Relaxed point defects in Ta2GaC (P63/mmc)

Each is one defect in a periodic cell, named by the atoms that it adds and removes. Nearby atoms may have rearranged, and its site needn't be the most stable one. Unless it was free, the lattice is the bulk crystal's, which may come from another functional.

One interstitial S atom (C18Ga18STa36), relaxed in r2SCAN with the lattice free:
73
Lattice="4.7065 8.1519 0 4.7065 -8.1519 0 0 0 -13.5578" pbc="T T T"
C 4.708 -2.718 -13.546
C 3.15 -0.018 -13.546
C 6.267 -0.018 -13.546
C 1.575 2.707 -13.519
C 4.708 2.709 -13.534
C 7.841 2.707 -13.519
C 3.142 5.42 -13.534
C 6.274 5.42 -13.534
C 4.708 8.134 -13.519
Ta 4.708 -4.525 -12.314
Ta 3.145 -1.821 -12.333
Ta 6.271 -1.821 -12.333
Ta 1.584 0.885 -12.314
Ta 4.708 0.886 -12.333
Ta 7.832 0.885 -12.314
Ta 3.142 3.612 -12.325
Ta 6.274 3.612 -12.325
Ta 4.708 6.325 -12.325
Ga 4.708 -6.353 -10.178
Ga 3.139 -3.621 -10.178
Ga 6.277 -3.621 -10.178
Ga 1.582 -0.926 -10.178
Ga 4.708 -0.918 -10.178
Ga 7.834 -0.926 -10.178
Ga 3.152 1.792 -10.178
Ga 6.265 1.792 -10.178
Ga 4.708 4.516 -10.178
Ta 4.708 -4.525 -8.041
Ta 3.145 -1.821 -8.023
Ta 6.271 -1.821 -8.023
Ta 1.584 0.885 -8.041
Ta 4.708 0.886 -8.023
Ta 7.832 0.885 -8.041
Ta 3.142 3.612 -8.03
Ta 6.274 3.612 -8.03
Ta 4.708 6.325 -8.03
C 4.708 -2.718 -6.81
C 3.15 -0.018 -6.81
C 6.267 -0.018 -6.81
C 1.575 2.707 -6.837
C 4.708 2.709 -6.821
C 7.841 2.707 -6.837
C 3.142 5.42 -6.821
C 6.274 5.42 -6.821
C 4.708 8.134 -6.837
Ta 4.708 -6.353 -5.689
Ta 3.129 -3.629 -5.619
Ta 6.287 -3.629 -5.619
Ta 1.571 -0.93 -5.619
Ta 4.708 -0.918 -5.557
Ta 7.845 -0.93 -5.619
Ta 3.15 1.804 -5.619
Ta 6.266 1.804 -5.619
Ta 4.708 4.516 -5.599
S 4.708 -6.353 -3.399
Ga 4.708 -3.987 -3.399
Ga 3.059 -1.87 -3.399
Ga 6.357 -1.87 -3.399
Ga 2.05 0.616 -3.399
Ga 7.366 0.616 -3.399
Ga 4.708 0.986 -3.399
Ga 3.131 3.606 -3.399
Ga 6.285 3.606 -3.399
Ga 4.708 6.338 -3.399
Ta 3.129 -3.629 -1.179
Ta 6.287 -3.629 -1.179
Ta 1.571 -0.93 -1.179
Ta 4.708 -0.918 -1.241
Ta 7.845 -0.93 -1.179
Ta 3.15 1.804 -1.179
Ta 6.266 1.804 -1.179
Ta 4.708 4.516 -1.199
Ta 4.708 -6.353 -1.108
